Relaxed structures from a DFT study of Te on Si's site at the Frank partial of interstitial type in Si (Fd-3m)

They can include metastable forms and reference structures, such as a clean host or a free molecule. Learned potentials proposed many of the starting structures, and made any amorphous part.

The defect in the dipole's cell (Si623Te, charge +1), relaxed in r2SCAN:
624
Lattice="20.0514 -20.3168 -0.0005 20.2121 20.3168 -0.0013 0 0 15.3992" pbc="T T T"
Si 25.35 -12.414 0.015
Si 25.359 -10.074 0.044
Si 18.642 -9.763 0.019
Si 14.119 -9.156 0.011
Si 20.889 -9.022 0.033
Si 14.138 -6.766 0.046
Si 29.928 -6.696 0.034
Si 27.558 0.311 0.04
Si 25.57 6.791 0.047
Si 18.798 9.018 0.034
Si 25.582 9.186 0.007
Si 21.046 9.77 0.016
Si 14.321 10.052 0.05
Si 14.327 12.399 0.018
Si 27.648 -9.562 0.077
Si 27.639 -7.19 0.077
Si 20.911 -6.671 0.064
Si 23.187 -5.997 0.074
Si 16.374 -5.895 0.064
Si 23.226 -3.621 0.102
Si 16.391 -3.516 0.111
Si 25.51 -2.938 0.111
Si 11.803 -2.812 0.12
Si 18.672 -2.737 0.115
Si 21.052 2.748 0.116
Si 27.882 2.845 0.094
Si 23.332 3.53 0.11
Si 16.459 3.6 0.129
Si 23.337 5.912 0.061
Si 16.499 5.976 0.089
Si 9.777 6.548 0.121
Si 18.778 6.667 0.07
Si 12.046 7.123 0.103
Si 12.04 9.502 0.077
Si 25.386 -0.512 0.17
Si 18.729 -0.365 0.179
Si 21.011 0.376 0.175
Si 14.172 2.888 0.157
Si 9.76 4.152 0.172
Si 14.183 0.469 0.271
Si 11.92 -0.298 0.424
Si 8.293 -1.341 1.476
Si 6.005 -1.137 1.605
Si 31.228 1.364 1.622
Si 5.951 1.125 1.667
Si 33.539 1.169 1.709
Si 22.066 18.349 1.745
Si 19.733 -19.148 1.771
Si 6.38 -4.762 1.847
Si 8.501 -3.635 1.845
Si 35.713 -1.919 1.805
Si 33.569 -1.094 1.785
Si 3.84 1.953 1.752
Si 37.798 1.978 1.759
Si 22.119 16.008 1.842
Si 19.916 19.158 1.77
Si 24.113 -16.064 1.879
Si 17.55 -15.997 1.858
Si 19.745 -15.211 1.87
Si 26.438 -13.261 1.941
Si 13.08 -13.185 1.887
Si 19.741 -12.882 1.906
Si 15.265 -12.22 1.902
Si 21.974 -12.166 1.922
Si 15.276 -9.863 1.934
Si 10.811 -9.56 1.901
Si 17.505 -9.012 1.949
Si 10.858 -7.183 1.894
Si 33.308 -4.718 1.904
Si 35.601 -4.234 1.876
Si 28.847 -3.643 1.932
Te 28.683 -1.092 1.93
Si 31.18 3.688 1.873
Si 6.36 4.731 1.902
Si 33.303 4.807 1.863
Si 28.848 7.234 1.9
Si 22.196 9.031 1.943
Si 28.888 9.611 1.898
Si 24.422 9.894 1.926
Si 17.698 12.153 1.918
Si 24.427 12.251 1.89
Si 19.933 12.884 1.899
Si 26.609 13.23 1.872
Si 13.239 13.264 1.941
Si 19.923 15.215 1.861
Si 28.737 -10.459 2.012
Si 21.987 -9.836 1.956
Si 24.258 -9.232 1.972
Si 30.997 -7.53 1.998
Si 24.26 -6.883 1.997
Si 17.526 -6.651 1.985
Si 26.532 -6.314 2.011
Si 12.982 -6.025 1.973
Si 19.789 -5.878 1.997
Si 26.542 -3.938 2.025
Si 12.973 -3.591 2.035
Si 19.831 -3.514 2.034
Si 22.125 -2.786 2.043
Si 15.236 -2.735 2.043
Si 24.504 2.743 2.037
Si 19.896 3.527 2.036
Si 19.923 5.891 1.997
Si 26.738 6.05 1.973
Si 13.112 6.195 2.034
Si 22.184 6.669 1.981
Si 15.391 6.822 2.011
Si 8.694 7.48 2.031
Si 15.409 9.186 1.976
Si 17.683 9.817 1.955
Si 10.957 10.413 2.006
Si 22.181 -0.408 2.105
Si 17.585 0.42 2.11
Si 17.606 2.796 2.055
Si 10.794 3.148 2.131
Si 26.765 3.606 2.051
Si 13.075 3.79 2.073
Si 15.316 -0.341 2.168
Si 24.474 0.344 2.163
Si 10.878 0.712 2.424
Si 8.824 -0.073 3.338
Si 5.021 -1.924 3.551
Si 7.151 1.591 3.586
Si 34.638 1.956 3.598
Si 20.749 -18.344 3.698
Si 32.298 -1.484 3.709
Si 2.863 -1.159 3.659
Si 36.806 -1.137 3.688
Si 30.645 0.353 3.662
Si 2.836 1.154 3.677
Si 36.791 1.179 3.673
Si 18.895 18.355 3.695
Si 20.825 -16.003 3.789
Si 23.043 -15.269 3.807
Si 16.463 -15.22 3.788
Si 23.072 -12.956 3.844
Si 16.432 -12.897 3.824
Si 18.645 -12.093 3.835
Si 11.963 -10.203 3.83
Si 9.708 -6.533 3.809
Si 5.174 -4.213 3.761
Si 9.727 -4.144 3.793
Si 32.222 -3.823 3.818
Si 7.442 3.877 3.824
Si 34.503 4.25 3.782
Si 30.014 4.26 3.835
Si 30.005 6.626 3.828
Si 32.139 7.758 3.819
Si 27.74 10.262 3.824
Si 21.046 12.112 3.826
Si 27.783 12.626 3.801
Si 23.258 12.923 3.811
Si 16.606 12.96 3.837
Si 23.217 15.245 3.772
Si 16.626 15.276 3.799
Si 18.845 16.012 3.78
Si 25.354 -12.407 3.868
Si 25.365 -10.066 3.898
Si 18.653 -9.751 3.871
Si 27.653 -9.548 3.937
Si 14.125 -9.148 3.862
Si 20.902 -9.005 3.885
Si 27.64 -7.171 3.944
Si 14.141 -6.76 3.895
Si 20.936 -6.65 3.917
Si 29.911 -6.609 3.94
Si 23.22 -5.964 3.928
Si 16.377 -5.892 3.914
Si 23.34 5.912 3.907
Si 16.5 5.976 3.938
Si 18.779 6.667 3.918
Si 25.571 6.794 3.89
Si 18.799 9.019 3.882
Si 25.583 9.188 3.853
Si 12.038 9.506 3.932
Si 21.046 9.771 3.864
Si 14.32 10.052 3.898
Si 14.326 12.399 3.863
Si 29.928 -4.219 3.973
Si 23.3 -3.576 3.953
Si 16.395 -3.514 3.959
Si 25.61 -2.869 3.964
Si 11.803 -2.812 3.97
Si 18.676 -2.735 3.962
Si 18.737 -0.364 4.023
Si 25.817 -0.423 4.04
Si 21.022 0.376 4.013
Si 21.058 2.749 3.96
Si 14.172 2.888 4.006
Si 27.978 2.941 4.017
Si 23.338 3.529 3.95
Si 16.459 3.6 3.977
Si 9.758 4.153 4.022
Si 9.776 6.549 3.972
Si 12.044 7.126 3.954
Si 14.182 0.469 4.12
Si 11.918 -0.298 4.274
Si 28.271 0.477 4.33
Si 8.289 -1.34 5.325
Si 6 -1.137 5.454
Si 33.684 -1.095 5.545
Si 5.947 1.125 5.516
Si 31.541 1.511 5.501
Si 19.736 -19.145 5.621
Si 35.797 -1.939 5.606
Si 33.78 1.17 5.556
Si 3.837 1.953 5.601
Si 37.803 1.985 5.61
Si 22.065 18.35 5.593
Si 19.914 19.159 5.615
Si 24.114 -16.064 5.729
Si 17.558 -15.989 5.707
Si 19.754 -15.201 5.719
Si 13.103 -13.158 5.744
Si 10.858 -7.18 5.746
Si 6.379 -4.762 5.696
Si 33.309 -4.717 5.739
Si 35.609 -4.244 5.721
Si 8.499 -3.634 5.694
Si 33.343 4.844 5.729
Si 24.427 12.251 5.739
Si 19.933 12.883 5.747
Si 26.609 13.23 5.721
Si 19.925 15.215 5.708
Si 22.12 16.009 5.69
Si 26.44 -13.26 5.792
Si 19.754 -12.869 5.756
Si 15.282 -12.203 5.756
Si 21.989 -12.144 5.772
Si 15.285 -9.851 5.785
Si 22.013 -9.807 5.807
Si 10.811 -9.556 5.754
Si 24.289 -9.184 5.824
Si 17.512 -9.004 5.8
Si 17.532 -6.643 5.834
Si 12.982 -6.024 5.824
Si 19.795 -5.872 5.845
Si 31.225 3.776 5.76
Si 6.36 4.732 5.753
Si 19.923 5.891 5.844
Si 26.721 6.085 5.833
Si 22.185 6.669 5.827
Si 28.841 7.249 5.759
Si 22.196 9.031 5.791
Si 15.409 9.187 5.824
Si 28.885 9.622 5.756
Si 17.684 9.817 5.803
Si 24.422 9.894 5.774
Si 17.698 12.154 5.764
Si 13.243 13.266 5.782
Si 28.739 -10.457 5.866
Si 30.998 -7.517 5.858
Si 24.316 -6.818 5.851
Si 26.598 -6.205 5.87
Si 26.644 -3.793 5.898
Si 12.973 -3.59 5.884
Si 19.841 -3.507 5.876
Si 28.914 -3.134 5.933
Si 22.138 -2.779 5.878
Si 15.236 -2.735 5.891
Si 22.217 -0.402 5.915
Si 24.525 0.353 5.923
Si 17.608 2.796 5.901
Si 24.502 2.755 5.879
Si 19.898 3.527 5.88
Si 26.738 3.66 5.899
Si 13.074 3.79 5.921
Si 13.111 6.195 5.883
Si 15.39 6.822 5.859
Si 8.695 7.481 5.882
Si 10.957 10.422 5.859
Si 15.318 -0.342 6.014
Si 17.588 0.42 5.952
Si 10.793 3.147 5.981
Si 28.9 -0.69 6.34
Si 10.873 0.712 6.273
Si 8.819 -0.073 7.189
Si 30.919 0.13 7.263
Si 5.018 -1.923 7.402
Si 7.145 1.591 7.437
Si 32.555 -1.559 7.503
Si 2.86 -1.159 7.51
Si 36.813 -1.141 7.534
Si 2.835 1.155 7.528
Si 34.715 1.964 7.494
Si 18.901 18.353 7.545
Si 20.749 -18.342 7.551
Si 20.827 -16 7.639
Si 16.481 -15.213 7.644
Si 5.174 -4.212 7.611
Si 9.726 -4.142 7.643
Si 36.848 1.174 7.553
Si 34.528 4.255 7.642
Si 23.217 15.245 7.621
Si 16.632 15.272 7.648
Si 18.85 16.01 7.629
Si 23.046 -15.264 7.656
Si 16.441 -12.892 7.677
Si 23.078 -12.95 7.694
Si 25.359 -12.396 7.716
Si 18.652 -12.09 7.687
Si 11.958 -10.211 7.682
Si 25.375 -10.052 7.746
Si 18.656 -9.75 7.721
Si 14.122 -9.152 7.713
Si 20.904 -9.004 7.734
Si 14.14 -6.762 7.745
Si 9.706 -6.53 7.66
Si 32.255 -3.855 7.671
Si 7.442 3.876 7.674
Si 29.964 4.222 7.683
Si 29.983 6.603 7.682
Si 25.559 6.813 7.748
Si 32.127 7.745 7.668
Si 18.799 9.019 7.73
Si 25.576 9.201 7.709
Si 21.046 9.771 7.712
Si 14.321 10.053 7.745
Si 27.736 10.271 7.679
Si 21.046 12.112 7.675
Si 14.329 12.4 7.707
Si 27.78 12.632 7.654
Si 23.258 12.924 7.66
Si 16.609 12.957 7.687
Si 27.661 -9.527 7.784
Si 27.659 -7.143 7.791
Si 20.931 -6.653 7.766
Si 29.924 -6.562 7.788
Si 23.211 -5.967 7.778
Si 16.377 -5.892 7.762
Si 29.944 -4.159 7.819
Si 23.26 -3.59 7.809
Si 16.396 -3.513 7.806
Si 25.546 -2.878 7.827
Si 11.802 -2.811 7.818
Si 18.678 -2.734 7.805
Si 21.036 0.377 7.836
Si 21.055 2.75 7.806
Si 27.907 2.858 7.823
Si 23.332 3.531 7.795
Si 16.459 3.6 7.823
Si 23.335 5.915 7.757
Si 16.5 5.976 7.785
Si 9.777 6.548 7.821
Si 18.778 6.667 7.765
Si 12.045 7.126 7.803
Si 12.04 9.508 7.78
Si 25.548 -0.453 7.933
Si 18.746 -0.364 7.858
Si 14.172 2.885 7.852
Si 9.758 4.151 7.872
Si 14.18 0.467 7.963
Si 11.917 -0.299 8.12
Si 27.798 0.329 8.121
Si 8.284 -1.34 9.177
Si 31.405 1.379 9.243
Si 5.994 -1.137 9.307
Si 33.744 -1.1 9.432
Si 5.942 1.125 9.369
Si 33.689 1.164 9.37
Si 22.064 18.348 9.446
Si 19.757 -19.148 9.487
Si 6.377 -4.759 9.548
Si 8.499 -3.633 9.545
Si 35.844 -1.945 9.477
Si 3.83 1.953 9.457
Si 37.831 1.984 9.487
Si 22.122 16.007 9.541
Si 19.914 19.157 9.471
Si 24.113 -16.063 9.579
Si 17.566 -15.99 9.563
Si 19.76 -15.2 9.572
Si 26.441 -13.257 9.64
Si 13.086 -13.188 9.588
Si 19.757 -12.869 9.608
Si 15.27 -12.22 9.603
Si 21.991 -12.144 9.622
Si 15.277 -9.864 9.634
Si 10.808 -9.558 9.603
Si 17.506 -9.012 9.648
Si 10.857 -7.181 9.595
Si 33.328 -4.732 9.593
Si 35.623 -4.247 9.574
Si 31.198 3.68 9.568
Si 6.36 4.734 9.601
Si 33.316 4.803 9.568
Si 28.832 7.245 9.609
Si 22.193 9.034 9.642
Si 28.882 9.619 9.605
Si 24.416 9.902 9.629
Si 17.701 12.151 9.614
Si 24.423 12.257 9.593
Si 19.935 12.882 9.597
Si 26.606 13.234 9.574
Si 13.252 13.256 9.635
Si 19.927 15.214 9.559
Si 28.741 -10.452 9.71
Si 22.013 -9.808 9.656
Si 24.289 -9.185 9.673
Si 31.002 -7.506 9.697
Si 24.311 -6.821 9.699
Si 17.524 -6.652 9.683
Si 26.592 -6.205 9.716
Si 12.98 -6.025 9.673
Si 19.786 -5.88 9.694
Si 26.63 -3.794 9.742
Si 12.972 -3.591 9.732
Si 19.82 -3.516 9.729
Si 22.108 -2.787 9.735
Si 15.235 -2.736 9.738
Si 17.603 2.796 9.749
Si 24.475 2.754 9.732
Si 19.891 3.528 9.726
Si 26.729 3.63 9.731
Si 19.919 5.892 9.693
Si 26.718 6.068 9.672
Si 13.115 6.187 9.727
Si 22.179 6.671 9.676
Si 15.393 6.82 9.707
Si 8.696 7.484 9.729
Si 15.411 9.185 9.672
Si 17.686 9.815 9.653
Si 10.959 10.428 9.702
Si 28.908 -3.149 9.776
Si 22.134 -0.409 9.788
Si 17.582 0.42 9.789
Si 24.399 0.354 9.826
Si 10.795 3.144 9.829
Si 13.077 3.785 9.769
Si 15.314 -0.342 9.857
Si 28.838 -0.703 10.078
Si 10.879 0.709 10.122
Si 8.824 -0.073 11.037
Si 30.85 0.097 11.087
Si 5.011 -1.922 11.256
Si 32.518 -1.574 11.335
Si 7.151 1.59 11.283
Si 34.644 1.947 11.322
Si 20.749 -18.345 11.421
Si 2.85 -1.16 11.368
Si 36.824 -1.141 11.409
Si 2.834 1.153 11.389
Si 36.797 1.174 11.39
Si 18.91 18.353 11.41
Si 20.827 -16.002 11.493
Si 23.046 -15.266 11.507
Si 16.468 -15.223 11.49
Si 23.076 -12.953 11.544
Si 16.432 -12.901 11.524
Si 18.644 -12.097 11.535
Si 11.955 -10.219 11.528
Si 9.707 -6.531 11.509
Si 5.172 -4.211 11.464
Si 9.727 -4.142 11.492
Si 32.249 -3.872 11.513
Si 7.442 3.875 11.521
Si 29.967 4.187 11.508
Si 34.511 4.242 11.486
Si 29.987 6.577 11.516
Si 32.123 7.734 11.513
Si 27.734 10.268 11.528
Si 21.044 12.113 11.529
Si 27.781 12.63 11.503
Si 23.255 12.926 11.514
Si 16.614 12.953 11.538
Si 23.215 15.247 11.475
Si 16.638 15.268 11.5
Si 18.854 16.01 11.482
Si 25.357 -12.401 11.566
Si 25.371 -10.058 11.595
Si 18.649 -9.757 11.57
Si 27.658 -9.537 11.63
Si 14.117 -9.158 11.56
Si 20.897 -9.012 11.583
Si 27.654 -7.155 11.634
Si 14.135 -6.767 11.594
Si 20.922 -6.661 11.615
Si 29.921 -6.583 11.631
Si 23.201 -5.976 11.626
Si 16.37 -5.897 11.611
Si 23.311 3.535 11.646
Si 23.327 5.916 11.607
Si 16.5 5.976 11.637
Si 18.779 6.666 11.618
Si 25.557 6.801 11.59
Si 12.048 7.114 11.645
Si 18.798 9.019 11.583
Si 25.576 9.193 11.555
Si 12.045 9.489 11.614
Si 21.045 9.771 11.566
Si 14.325 10.046 11.595
Si 14.336 12.392 11.56
Si 29.937 -4.183 11.657
Si 23.243 -3.6 11.656
Si 16.384 -3.519 11.657
Si 25.528 -2.891 11.672
Si 11.805 -2.812 11.669
Si 18.661 -2.74 11.657
Si 18.7 -0.367 11.711
Si 20.964 0.377 11.692
Si 21.035 2.75 11.657
Si 27.899 2.84 11.656
Si 14.174 2.886 11.705
Si 16.46 3.599 11.675
Si 9.759 4.149 11.72
Si 9.778 6.545 11.668
Si 25.515 -0.465 11.777
Si 14.188 0.468 11.816
Si 27.776 0.311 11.893
Si 11.923 -0.299 11.971
Si 8.291 -1.34 13.024
Si 31.358 1.362 13.092
Si 6.002 -1.137 13.154
Si 5.955 1.125 13.219
Si 33.645 1.156 13.219
Si 19.713 -19.148 13.338
Si 35.8 -1.942 13.329
Si 33.687 -1.109 13.286
Si 3.845 1.952 13.305
Si 37.772 1.976 13.339
Si 22.054 18.352 13.308
Si 19.899 19.157 13.341
Si 24.114 -16.065 13.428
Si 17.553 -15.997 13.412
Si 19.749 -15.207 13.421
Si 13.081 -13.194 13.435
Si 10.857 -7.185 13.444
Si 6.378 -4.76 13.397
Si 33.326 -4.739 13.44
Si 35.619 -4.25 13.421
Si 8.5 -3.633 13.394
Si 31.19 3.668 13.408
Si 33.306 4.798 13.414
Si 28.837 7.228 13.447
Si 28.884 9.607 13.448
Si 24.426 12.251 13.442
Si 26.607 13.232 13.423
Si 19.924 15.216 13.414
Si 22.118 16.01 13.395
Si 26.438 -13.264 13.489
Si 19.748 -12.876 13.456
Si 15.264 -12.225 13.451
Si 21.983 -12.152 13.471
Si 15.272 -9.869 13.482
Si 22.004 -9.817 13.504
Si 10.808 -9.563 13.45
Si 24.28 -9.198 13.521
Si 17.5 -9.018 13.497
Si 31.013 -7.571 13.511
Si 24.3 -6.836 13.546
Si 17.516 -6.657 13.532
Si 12.981 -6.027 13.523
Si 19.776 -5.887 13.542
Si 6.36 4.729 13.45
Si 19.921 5.891 13.548
Si 26.716 6.06 13.516
Si 22.182 6.669 13.533
Si 22.194 9.032 13.494
Si 15.41 9.186 13.526
Si 17.684 9.817 13.506
Si 24.42 9.894 13.479
Si 10.964 10.385 13.535
Si 17.698 12.154 13.471
Si 19.932 12.884 13.451
Si 13.251 13.247 13.482
Si 28.739 -10.467 13.555
Si 26.582 -6.23 13.561
Si 26.614 -3.824 13.577
Si 12.972 -3.592 13.584
Si 19.808 -3.524 13.578
Si 28.892 -3.191 13.599
Si 22.091 -2.798 13.582
Si 15.235 -2.736 13.593
Si 22.079 -0.42 13.618
Si 24.319 0.345 13.638
Si 24.456 2.746 13.576
Si 17.604 2.796 13.605
Si 19.893 3.527 13.586
Si 26.713 3.619 13.562
Si 13.077 3.788 13.621
Si 13.113 6.193 13.581
Si 15.392 6.821 13.56
Si 8.694 7.474 13.577
Si 15.315 -0.342 13.718
Si 17.583 0.42 13.659
Si 10.795 3.146 13.68
Si 28.834 -0.723 13.822
Si 10.881 0.711 13.972
Si 8.827 -0.075 14.887
Si 30.778 0.108 14.964
Si 5.024 -1.924 15.102
Si 7.156 1.591 15.136
Si 32.451 -1.566 15.197
Si 2.867 -1.159 15.213
Si 2.837 1.154 15.228
Si 34.568 1.934 15.197
Si 20.751 -18.346 15.251
Si 20.823 -16.005 15.34
Si 16.457 -15.23 15.339
Si 5.174 -4.212 15.313
Si 9.727 -4.144 15.342
Si 36.76 -1.144 15.276
Si 36.737 1.172 15.252
Si 34.497 4.235 15.334
Si 23.217 15.245 15.323
Si 18.843 16.013 15.335
Si 18.863 18.358 15.27
Si 23.041 -15.272 15.356
Si 23.069 -12.96 15.393
Si 16.423 -12.906 15.373
Si 18.636 -12.104 15.384
Si 11.957 -10.218 15.377
Si 9.707 -6.533 15.358
Si 29.964 -4.346 15.394
Si 32.246 -3.879 15.358
Si 7.443 3.876 15.373
Si 29.97 4.184 15.352
Si 29.987 6.578 15.363
Si 32.123 7.736 15.36
Si 27.739 10.262 15.373
Si 21.046 12.112 15.378
Si 27.782 12.626 15.35
Si 23.258 12.924 15.362
Si 16.605 12.96 15.393
Si 16.626 15.277 15.357
